Relaxed crystal structures

HfTaBC (Cmcm), relaxed in r2SCAN:
{"group": "Cmcm", "cell": {"a": 3.298, "b": 18.038, "c": 3.221}, "sites": [["Ta", "4c", 0, 0.0696, 0.25], ["Hf", "4c", 0, 0.3118, 0.25], ["B", "4c", 0, 0.4673, 0.25], ["C", "4c", 0, 0.187, 0.25]]}

Ti2VBC2 (Cmcm), relaxed in r2SCAN:
{"group": "Cmcm", "cell": {"a": 3.077, "b": 25.424, "c": 3.028}, "sites": [["V", "4c", 0, 0.0454, 0.25], ["C", "4c", 0, 0.122, 0.25], ["Ti", "4c", 0, 0.2084, 0.25], ["C", "4c", 0, 0.293, 0.25], ["Ti", "4c", 0, 0.3748, 0.25], ["B", "4c", 0, 0.4789, 0.25]]}

ScHfCN (P4/nmm), relaxed in r2SCAN:
{"group": "P4/nmm", "origin": 2, "cell": {"a": 3.237, "c": 9.153}, "sites": [["Sc", "2c", 0.25, 0.25, 0.1202], ["C", "2c", 0.25, 0.25, 0.3725], ["Hf", "2c", 0.25, 0.25, 0.6299], ["N", "2c", 0.25, 0.25, 0.877]]}

LaThCN (P4/nmm), relaxed in r2SCAN:
{"group": "P4/nmm", "origin": 2, "cell": {"a": 3.757, "c": 10.737}, "sites": [["La", "2c", 0.25, 0.25, 0.1222], ["C", "2c", 0.25, 0.25, 0.3807], ["Th", "2c", 0.25, 0.25, 0.6281], ["N", "2c", 0.25, 0.25, 0.8681]]}

NdThCN (P4/nmm), relaxed in r2SCAN:
{"group": "P4/nmm", "origin": 2, "cell": {"a": 3.712, "c": 10.555}, "sites": [["Nd", "2c", 0.25, 0.25, 0.1179], ["C", "2c", 0.25, 0.25, 0.3775], ["Th", "2c", 0.25, 0.25, 0.6316], ["N", "2c", 0.25, 0.25, 0.8749]]}

ScTi3C3N (P4/nmm), relaxed in r2SCAN:
{"group": "P4/nmm", "origin": 2, "cell": {"a": 3.086, "c": 17.554}, "sites": [["Sc", "2c", 0.25, 0.25, 0.0647], ["C", "2c", 0.25, 0.25, 0.1937], ["Ti", "2c", 0.25, 0.25, 0.3159], ["C", "2c", 0.25, 0.25, 0.4386], ["Ti", "2c", 0.25, 0.25, 0.5615], ["C", "2c", 0.25, 0.25, 0.6846], ["Ti", "2c", 0.25, 0.25, 0.8075], ["N", "2c", 0.25, 0.25, 0.9338]]}

ScTi3C3N (P4/nmm), relaxed in r2SCAN:
{"group": "P4/nmm", "origin": 2, "cell": {"a": 3.088, "c": 35.04}, "sites": [["Sc", "2c", 0.25, 0.25, 0.0326], ["N", "2c", 0.25, 0.25, 0.0982], ["Ti", "2c", 0.25, 0.25, 0.1616], ["C", "2c", 0.25, 0.25, 0.2231], ["Ti", "2c", 0.25, 0.25, 0.2849], ["C", "2c", 0.25, 0.25, 0.3463], ["Ti", "2c", 0.25, 0.25, 0.4079], ["C", "2c", 0.25, 0.25, 0.4693], ["Ti", "2c", 0.25, 0.25, 0.5307], ["C", "2c", 0.25, 0.25, 0.5922], ["Ti", "2c", 0.25, 0.25, 0.6536], ["C", "2c", 0.25, 0.25, 0.7152], ["Ti", "2c", 0.25, 0.25, 0.7766], ["C", "2c", 0.25, 0.25, 0.8378], ["Sc", "2c", 0.25, 0.25, 0.9024], ["N", "2c", 0.25, 0.25, 0.9675]]}

ScTi3C3N (R3m), relaxed in r2SCAN:
{"group": "R3m", "cell": {"a": 3.086, "c": 30.437}, "sites": [["Sc", "3a", 0, 0, 0], ["N", "3a", 0, 0, 0.3786], ["Ti", "3a", 0, 0, 0.7514], ["C", "3a", 0, 0, 0.1245], ["Ti", "3a", 0, 0, 0.4998], ["C", "3a", 0, 0, 0.873], ["Ti", "3a", 0, 0, 0.2485], ["C", "3a", 0, 0, 0.6212]]}
